Relaxed structures from a DFT study of P on Si's site next to interstitial C in SiC (P63mc); 4H polytype

They can include metastable forms, forms that only their symmetry keeps from distorting, and reference structures, such as a clean host or a free molecule. Many lattices were held, and may come from another functional. Learned potentials proposed many of the starting structures, and made any amorphous part.

A supercell with the defect (49 C, 1 P and 47 Si atoms, net moment 1 μB), relaxed in r2SCAN:
97
Lattice="9.2337 5.3311 0 -9.2337 5.3311 0 0 5.3311 10.0772" pbc="T T T"
Si -6.162 5.317 0.005
Si -3.085 5.33 0.003
Si 0.01 5.334 0.005
Si 3.084 5.318 0.005
Si -4.638 7.964 0.012
Si -1.539 7.969 0.007
Si 1.561 7.965 0.012
Si 6.107 5.229 0.064
Si 0.047 10.562 0.063
C -1.538 2.634 1.79
C 1.539 2.667 1.887
C -6.156 5.323 1.897
C -3.076 5.329 1.889
C -0.001 5.331 1.891
C 3.077 5.323 1.898
C 6.128 5.311 1.917
C -4.623 7.985 1.903
C -1.539 7.996 1.898
C 1.545 7.986 1.904
C 4.618 7.997 1.886
C 0.027 10.642 1.917
Si -0.016 1.784 2.483
Si -4.61 4.441 2.52
Si -1.538 4.4 2.468
Si 1.533 4.442 2.52
Si 4.603 4.429 2.544
Si -6.163 7.101 2.524
Si -3.078 7.099 2.523
Si 0.001 7.1 2.524
Si 3.086 7.101 2.524
Si 6.174 7.115 2.482
Si -1.539 9.787 2.508
Si 1.554 9.761 2.544
C -1.538 4.433 4.389
C 1.531 4.455 4.424
C -6.154 7.112 4.417
C -3.071 7.112 4.426
C -0.006 7.112 4.427
C 3.078 7.112 4.417
C 6.153 7.129 4.39
C -4.625 9.776 4.431
C -1.538 9.832 4.374
C 1.549 9.776 4.432
C 4.626 9.786 4.423
C 0.004 12.46 4.391
Si -3.053 5.327 5.026
Si -0.025 5.327 5.026
Si 3.069 5.34 5.048
Si -7.693 8.005 5.029
Si -4.615 8 5.044
Si 1.538 8.001 5.045
Si 4.615 8.004 5.029
Si 7.695 7.996 5.025
Si -1.54 8.067 4.964
Si -3.088 10.698 5.022
Si 0.011 10.698 5.023
Si 3.087 10.671 5.048
C -1.541 8.427 6.758
C -4.594 8.006 6.927
C 1.515 8.007 6.928
C 4.58 8.005 6.917
C -6.19 10.675 6.936
C 3.11 10.676 6.936
C -3.131 10.769 6.906
C 0.053 10.769 6.907
C -1.539 13.322 6.925
C 1.574 13.337 6.917
C -0.026 5.251 6.952
C 6.179 10.583 6.951
Si -3.138 9.029 7.54
Si 0.056 9.029 7.543
Si 1.503 6.232 7.586
Si 6.125 8.807 7.571
Si -6.149 8.899 7.563
Si 3.068 8.898 7.563
Si -4.663 11.587 7.561
Si -1.54 11.565 7.554
Si 1.583 11.588 7.561
Si 4.649 11.563 7.586
Si 0.029 14.138 7.572
P -1.541 5.834 7.736
C -1.528 7.495 7.807
C -3.118 8.927 9.428
C 0.042 8.932 9.431
C 1.516 6.208 9.47
C 6.127 8.817 9.461
C -6.158 8.875 9.456
C 3.081 8.875 9.456
C -4.638 11.54 9.456
C -1.539 11.538 9.452
C 1.56 11.543 9.456
C 4.637 11.537 9.47
C 0.028 14.148 9.461
C 7.692 11.253 9.562
Si -1.535 7.903 9.75
Si -4.605 8.002 10.074
Si 1.53 8.003 10.074

A supercell with the defect (49 C, 1 P and 47 Si atoms, net moment 1 μB), relaxed in HSE06:
97
Lattice="9.2337 5.3311 0 -9.2337 5.3311 0 0 5.3311 10.0772" pbc="T T T"
Si -6.162 5.317 0.005
Si -3.085 5.331 0.003
Si 0.01 5.334 0.005
Si 3.085 5.318 0.005
Si -4.638 7.964 0.012
Si -1.539 7.97 0.007
Si 1.561 7.965 0.012
Si 6.107 5.23 0.063
Si 0.047 10.562 0.063
C -1.538 2.634 1.786
C 1.539 2.667 1.887
C -6.156 5.323 1.898
C -3.076 5.329 1.89
C -0.001 5.331 1.892
C 3.078 5.323 1.898
C 6.128 5.311 1.917
C -4.623 7.985 1.904
C -1.539 7.996 1.899
C 1.545 7.986 1.904
C 4.618 7.997 1.886
C 0.027 10.642 1.917
Si -0.017 1.784 2.482
Si -4.61 4.441 2.52
Si -1.538 4.399 2.467
Si 1.533 4.442 2.52
Si 4.603 4.429 2.544
Si -6.163 7.101 2.524
Si -3.078 7.099 2.524
Si 0.001 7.1 2.525
Si 3.086 7.101 2.524
Si 6.175 7.115 2.481
Si -1.539 9.787 2.507
Si 1.554 9.761 2.544
C -1.538 4.432 4.388
C 1.531 4.455 4.424
C -6.154 7.112 4.417
C -3.071 7.111 4.426
C -0.006 7.112 4.427
C 3.077 7.112 4.417
C 6.153 7.129 4.39
C -4.626 9.776 4.432
C -1.538 9.832 4.374
C 1.549 9.776 4.432
C 4.626 9.786 4.423
C 0.004 12.46 4.39
Si -3.053 5.326 5.026
Si -0.025 5.326 5.026
Si 3.069 5.34 5.048
Si -7.692 8.004 5.028
Si -4.615 8 5.044
Si 1.537 8.001 5.044
Si 4.615 8.004 5.028
Si 7.695 7.995 5.024
Si -1.54 8.067 4.963
Si -3.088 10.698 5.022
Si 0.011 10.697 5.022
Si 3.087 10.671 5.048
C -1.54 8.427 6.759
C -4.594 8.006 6.928
C 1.515 8.007 6.928
C 4.58 8.006 6.917
C -6.191 10.676 6.936
C 3.111 10.676 6.936
C -3.132 10.77 6.906
C 0.054 10.771 6.907
C -1.539 13.322 6.925
C 1.575 13.338 6.917
C -0.028 5.25 6.953
C 6.181 10.582 6.952
Si -3.138 9.031 7.542
Si 0.057 9.031 7.545
Si 1.501 6.232 7.586
Si 6.124 8.806 7.571
Si -6.149 8.899 7.563
Si 3.068 8.898 7.563
Si -4.664 11.587 7.561
Si -1.54 11.564 7.554
Si 1.584 11.589 7.562
Si 4.651 11.562 7.586
Si 0.029 14.137 7.571
P -1.541 5.833 7.737
C -1.529 7.496 7.805
C -3.117 8.927 9.428
C 0.041 8.932 9.431
C 1.517 6.208 9.47
C 6.127 8.817 9.461
C -6.158 8.875 9.456
C 3.081 8.875 9.456
C -4.638 11.54 9.456
C -1.539 11.539 9.452
C 1.56 11.543 9.456
C 4.637 11.538 9.47
C 0.028 14.148 9.461
C 7.692 11.254 9.559
Si -1.535 7.901 9.749
Si -4.605 8.002 10.073
Si 1.529 8.003 10.074

A supercell with the defect (49 C, 1 P and 47 Si atoms, net moment 1 μB), relaxed in PBEsol:
97
Lattice="9.2337 5.3311 0 -9.2337 5.3311 0 0 5.3311 10.0772" pbc="T T T"
Si -6.162 5.317 0.005
Si -3.085 5.331 0.003
Si 0.01 5.337 0.007
Si 3.084 5.317 0.005
Si -4.639 7.963 0.012
Si -1.539 7.972 0.006
Si 1.562 7.965 0.012
Si 6.102 5.229 0.064
Si 0.051 10.562 0.063
C -1.537 2.634 1.777
C 1.539 2.667 1.888
C -6.156 5.323 1.898
C -3.076 5.329 1.89
C -0.002 5.332 1.893
C 3.077 5.323 1.898
C 6.126 5.312 1.919
C -4.623 7.985 1.903
C -1.539 7.997 1.899
C 1.545 7.986 1.904
C 4.617 7.997 1.887
C 0.029 10.643 1.918
Si -0.016 1.784 2.483
Si -4.61 4.441 2.52
Si -1.538 4.399 2.467
Si 1.533 4.442 2.521
Si 4.602 4.428 2.545
Si -6.163 7.101 2.524
Si -3.078 7.099 2.523
Si 0.001 7.1 2.525
Si 3.086 7.101 2.524
Si 6.175 7.115 2.481
Si -1.539 9.79 2.504
Si 1.555 9.76 2.545
C -1.538 4.431 4.386
C 1.532 4.455 4.423
C -6.154 7.111 4.417
C -3.072 7.11 4.425
C -0.005 7.112 4.426
C 3.077 7.112 4.417
C 6.154 7.129 4.388
C -4.626 9.775 4.433
C -1.538 9.834 4.371
C 1.549 9.776 4.433
C 4.625 9.786 4.423
C 0.004 12.46 4.389
Si -3.054 5.326 5.026
Si -0.025 5.327 5.026
Si 3.069 5.34 5.049
Si -7.693 8.005 5.028
Si -4.615 8 5.044
Si 1.538 8.001 5.045
Si 4.616 8.004 5.028
Si 7.695 7.996 5.026
Si -1.54 8.067 4.955
Si -3.088 10.697 5.021
Si 0.011 10.696 5.022
Si 3.087 10.671 5.049
C -1.54 8.429 6.751
C -0.027 5.252 6.95
C -4.593 8.004 6.928
C 1.515 8.006 6.929
C 4.579 8.005 6.915
C 6.178 10.584 6.948
C -6.192 10.675 6.936
C 3.111 10.676 6.936
C -3.131 10.769 6.905
C 0.053 10.77 6.907
C -1.539 13.322 6.924
C 1.575 13.338 6.915
Si -3.142 9.027 7.546
Si 1.499 6.233 7.586
Si 6.124 8.805 7.57
Si -6.148 8.899 7.563
Si 3.067 8.898 7.563
Si 0.06 9.028 7.55
Si -4.666 11.587 7.562
Si -1.54 11.563 7.554
Si 1.585 11.589 7.563
Si 4.651 11.562 7.585
Si 0.029 14.137 7.57
P -1.543 5.83 7.737
C -1.524 7.503 7.804
C -3.115 8.924 9.432
C 0.041 8.933 9.436
C 1.517 6.209 9.47
C 6.127 8.817 9.459
C -6.158 8.875 9.456
C 3.082 8.874 9.456
C -4.637 11.539 9.456
C -1.539 11.539 9.452
C 1.56 11.542 9.456
C 4.635 11.538 9.47
C 0.028 14.149 9.46
C 7.691 11.257 9.562
Si -1.533 7.9 9.763
Si -4.606 8.001 10.074
Si 1.531 8.003 10.075

A supercell with the defect (49 C, 1 P and 47 Si atoms, net moment 1 μB), relaxed in RPBE:
97
Lattice="9.2337 5.3311 0 -9.2337 5.3311 0 0 5.3311 10.0772" pbc="T T T"
Si -6.162 5.317 0.005
Si -3.085 5.332 0.004
Si 0.01 5.336 0.007
Si 3.085 5.317 0.005
Si -4.639 7.964 0.012
Si -1.539 7.971 0.006
Si 1.562 7.965 0.012
Si 6.102 5.229 0.065
Si 0.052 10.562 0.064
C -1.538 2.634 1.778
C 1.539 2.666 1.888
C -6.156 5.323 1.898
C -3.076 5.329 1.89
C -0.002 5.331 1.893
C 3.077 5.323 1.898
C 6.125 5.312 1.919
C -4.623 7.985 1.903
C -1.539 7.997 1.899
C 1.545 7.986 1.904
C 4.617 7.997 1.887
C 0.029 10.643 1.919
Si -0.017 1.785 2.483
Si -4.61 4.441 2.52
Si -1.538 4.398 2.467
Si 1.533 4.442 2.521
Si 4.601 4.428 2.546
Si -6.163 7.101 2.525
Si -3.078 7.099 2.523
Si 0.001 7.1 2.525
Si 3.086 7.101 2.525
Si 6.175 7.116 2.482
Si -1.539 9.789 2.504
Si 1.555 9.76 2.545
C -1.538 4.431 4.385
C 1.532 4.455 4.423
C -6.154 7.111 4.417
C -3.072 7.11 4.424
C -0.005 7.111 4.426
C 3.077 7.112 4.417
C 6.154 7.13 4.388
C -4.626 9.775 4.433
C -1.538 9.835 4.37
C 1.549 9.776 4.433
C 4.625 9.786 4.422
C 0.004 12.46 4.389
Si -3.054 5.326 5.024
Si -0.024 5.326 5.024
Si 3.069 5.34 5.048
Si -7.692 8.004 5.028
Si -4.615 8 5.044
Si 1.537 8.001 5.045
Si 4.615 8.004 5.028
Si 7.695 7.996 5.025
Si -1.54 8.067 4.953
Si -3.088 10.697 5.021
Si 0.011 10.697 5.022
Si 3.087 10.671 5.048
C -1.541 8.43 6.748
C -0.023 5.251 6.947
C -4.593 8.004 6.928
C 1.514 8.006 6.929
C 4.578 8.005 6.915
C 6.175 10.583 6.946
C -6.191 10.675 6.936
C 3.111 10.675 6.936
C -3.131 10.769 6.906
C 0.053 10.77 6.907
C -1.539 13.322 6.924
C 1.576 13.337 6.915
Si -3.14 9.027 7.546
Si 0.058 9.028 7.55
Si 1.501 6.233 7.586
Si 6.124 8.806 7.57
Si -6.147 8.899 7.563
Si 3.066 8.898 7.563
Si -4.665 11.587 7.562
Si -1.54 11.563 7.555
Si 1.585 11.588 7.563
Si 4.65 11.562 7.585
Si 0.03 14.137 7.57
P -1.542 5.829 7.737
C -1.526 7.503 7.806
C -3.116 8.926 9.433
C 0.041 8.933 9.437
C 1.517 6.209 9.47
C 6.127 8.817 9.459
C -6.158 8.875 9.456
C 3.081 8.875 9.456
C -4.637 11.539 9.456
C -1.539 11.539 9.452
C 1.56 11.543 9.457
C 4.636 11.538 9.47
C 0.028 14.149 9.46
C 7.691 11.259 9.568
Si -1.534 7.902 9.764
Si -4.606 8.001 10.074
Si 1.531 8.003 10.075
